Relaxed structures: LiO2

Films of LiO2 with (001) faces were cut to different thicknesses. Each has the bulk's composition, and bare surfaces. The in-plane lattice was held at the bulk's, and all atoms relaxed.

LiO2 (Pa-3), relaxed in r2SCAN+D4:
{"group": "Pa-3", "cell": {"a": 4.762}, "sites": [["Li", "4a", 0, 0, 0], ["O", "8c", 0.0806, 0.5806, 0.9194]]}

The (001) surface of LiO2 (Pa-3), 4.8 Å film, relaxed in r2SCAN (doubtful):
12
Lattice="4.7787 0 0 0 4.7787 0 0 0 16.1588" pbc="T T F"
O 4.319 0.479 6.954
O 1.929 1.91 6.954
O 2.85 2.868 6.954
O 0.46 4.3 6.954
Li 2.389 0 7.126
Li 0 2.389 7.126
Li 0 0 9.033
Li 2.389 2.389 9.033
O 1.929 0.479 9.205
O 4.319 1.91 9.205
O 0.46 2.868 9.205
O 2.85 4.3 9.205

The (001) surface of LiO2 (Pa-3), 4.8 Å film, relaxed in PBEsol:
12
Lattice="4.783 0 0 0 4.783 0 0 0 16.1588" pbc="T T F"
O 4.322 0.478 6.951
O 1.93 1.914 6.95
O 2.853 2.869 6.951
O 0.461 4.305 6.95
Li 2.391 0 7.129
Li 0 2.392 7.129
Li 0 0 9.03
Li 2.391 2.392 9.03
O 1.93 0.478 9.208
O 4.322 1.914 9.208
O 0.461 2.869 9.208
O 2.853 4.305 9.208

The (001) surface of LiO2 (Pa-3), 4.8 Å film, relaxed in r2SCAN+D4:
12
Lattice="4.7617 0 0 0 4.7617 0 0 0 16.1588" pbc="T T F"
O 4.302 0.479 6.953
O 1.921 1.902 6.953
O 2.841 2.86 6.953
O 0.46 4.283 6.953
Li 2.381 0 7.125
Li 0 2.381 7.125
Li 0 0 9.034
Li 2.381 2.381 9.034
O 1.921 0.479 9.206
O 4.302 1.902 9.206
O 0.46 2.86 9.206
O 2.841 4.283 9.206

The (001) surface of LiO2 (Pa-3), 7.2 Å film, relaxed in r2SCAN (doubtful):
18
Lattice="4.7787 0 0 0 4.7787 0 0 0 18.5503" pbc="T T F"
O 1.926 1.564 6.967
O 0.463 3.953 6.967
O 4.32 0.113 7.054
O 2.848 2.502 7.054
Li 0.001 2.05 7.223
Li 2.388 4.44 7.223
Li 0 0 9.275
O 1.911 0.476 9.264
O 4.3 1.913 9.286
Li 2.389 2.389 9.275
O 0.478 2.866 9.264
O 2.868 4.302 9.286
Li 2.39 0.339 11.327
Li 4.778 2.728 11.327
O 1.93 2.277 11.497
O 0.459 4.666 11.497
O 4.316 0.825 11.583
O 2.852 3.215 11.583

The (001) surface of LiO2 (Pa-3), 7.2 Å film, relaxed in PBEsol:
18
Lattice="4.783 0 0 0 4.783 0 0 0 18.5503" pbc="T T F"
O 1.927 1.577 6.955
O 0.464 3.969 6.955
O 4.325 0.123 7.052
O 2.85 2.514 7.052
Li 0.001 2.062 7.214
Li 2.391 4.454 7.214
Li 0 0 9.275
O 1.913 0.476 9.274
O 4.305 1.916 9.276
Li 2.391 2.391 9.275
O 0.478 2.867 9.274
O 2.87 4.307 9.276
Li 2.392 0.329 11.337
Li 4.782 2.721 11.337
O 1.933 2.269 11.498
O 0.458 4.66 11.498
O 4.318 0.814 11.595
O 2.856 3.206 11.595

The (001) surface of LiO2 (Pa-3), 7.2 Å film, relaxed in r2SCAN+D4:
18
Lattice="4.7617 0 0 0 4.7617 0 0 0 18.5503" pbc="T T F"
O 1.918 1.554 6.97
O 0.463 3.934 6.97
O 4.303 0.11 7.058
O 2.84 2.491 7.058
Li 0.001 2.039 7.225
Li 2.38 4.42 7.225
Li 0 0 9.275
O 1.903 0.476 9.263
O 4.284 1.905 9.287
Li 2.381 2.381 9.275
O 0.478 2.857 9.263
O 2.859 4.286 9.287
Li 2.382 0.342 11.326
Li 4.761 2.723 11.326
O 1.922 2.271 11.492
O 0.459 4.652 11.492
O 4.299 0.827 11.581
O 2.844 3.208 11.581

The (001) surface of LiO2 (Pa-3), 9.6 Å film, relaxed in r2SCAN+D4:
24
Lattice="4.7617 0 0 0 4.7617 0 0 0 20.9418" pbc="T T F"
O 4.324 0.035 7.042
O 2.819 2.416 7.042
O 1.92 1.477 7.236
O 0.461 3.858 7.236
Li 4.698 1.939 7.319
Li 2.444 4.32 7.319
O 1.873 0.935 9.099
O 0.508 3.316 9.099
O 4.331 2.352 9.372
O 2.811 4.733 9.372
Li 4.742 0.405 9.565
Li 2.4 2.786 9.565
Li 2.361 0.405 11.376
Li 0.019 2.786 11.376
O 1.95 2.352 11.57
O 0.431 4.733 11.57
O 4.254 0.935 11.842
O 2.888 3.316 11.842
Li 2.317 1.939 13.623
Li 0.064 4.32 13.623
O 4.301 1.477 13.705
O 2.842 3.858 13.705
O 1.943 0.035 13.9
O 0.438 2.416 13.9

The (001) surface of LiO2 (Pa-3), 12.0 Å film, relaxed in r2SCAN:
30
Lattice="4.7787 0 0 0 4.7787 0 0 0 23.3333" pbc="T T F"
O 2.824 2.033 6.87
O 4.344 4.422 6.87
O 1.92 1.12 7.104
O 0.469 3.509 7.104
Li 4.712 1.551 7.227
Li 2.456 3.94 7.227
O 1.913 0.623 9.037
O 0.476 3.012 9.037
O 4.351 2.045 9.209
O 2.817 4.435 9.209
Li 4.741 0.102 9.79
Li 2.427 2.491 9.79
O 1.893 1.887 11.612
O 0.496 4.277 11.612
Li 2.389 0 11.667
O 4.282 0.502 11.721
Li 0 2.389 11.667
O 2.886 2.891 11.721
Li 2.352 2.288 13.543
Li 0.038 4.677 13.543
O 1.961 0.344 14.124
O 0.428 2.733 14.124
O 4.303 1.766 14.296
O 2.866 4.156 14.296
Li 2.323 0.838 16.106
Li 0.067 3.228 16.106
O 4.31 1.27 16.229
O 2.858 3.659 16.229
O 0.435 0.356 16.463
O 1.955 2.746 16.463

The (001) surface of LiO2 (Pa-3), 12.0 Å film, relaxed in PBEsol:
30
Lattice="4.783 0 0 0 4.783 0 0 0 23.3333" pbc="T T F"
O 2.829 2.036 6.876
O 4.346 4.428 6.876
O 1.922 1.124 7.098
O 0.469 3.515 7.098
Li 4.721 1.554 7.22
Li 2.453 3.945 7.22
O 1.916 0.624 9.044
O 0.475 3.015 9.044
O 4.354 2.05 9.211
O 2.82 4.441 9.211
Li 4.749 0.1 9.787
Li 2.426 2.492 9.787
O 1.892 1.892 11.617
O 0.499 4.284 11.617
Li 2.391 0 11.667
O 4.284 0.499 11.716
Li 0 2.391 11.667
O 2.891 2.89 11.716
Li 2.357 2.291 13.547
Li 0.034 4.682 13.547
O 1.963 0.342 14.122
O 0.429 2.733 14.122
O 4.308 1.768 14.289
O 2.867 4.159 14.289
Li 2.33 0.838 16.113
Li 0.062 3.229 16.113
O 4.314 1.268 16.235
O 2.861 3.659 16.235
O 0.437 0.355 16.457
O 1.954 2.746 16.457

The (001) surface of LiO2 (Pa-3), 12.0 Å film, relaxed in r2SCAN+D4:
30
Lattice="4.7617 0 0 0 4.7617 0 0 0 23.3333" pbc="T T F"
O 2.813 2.03 6.885
O 4.33 4.411 6.885
O 1.91 1.118 7.117
O 0.471 3.499 7.117
Li 4.694 1.55 7.24
Li 2.449 3.931 7.24
O 1.907 0.62 9.044
O 0.474 3.001 9.044
O 4.333 2.035 9.219
O 2.81 4.416 9.219
Li 4.725 0.102 9.801
Li 2.418 2.482 9.801
O 1.882 1.882 11.608
O 0.499 4.263 11.608
Li 2.381 0 11.667
O 4.263 0.499 11.725
Li 0 2.381 11.667
O 2.88 2.88 11.725
Li 2.344 2.279 13.533
Li 0.037 4.66 13.533
O 1.952 0.346 14.115
O 0.429 2.727 14.115
O 4.288 1.76 14.289
O 2.855 4.141 14.289
Li 2.313 0.831 16.093
Li 0.068 3.212 16.093
O 4.29 1.262 16.216
O 2.852 3.643 16.216
O 0.432 0.351 16.449
O 1.949 2.732 16.449
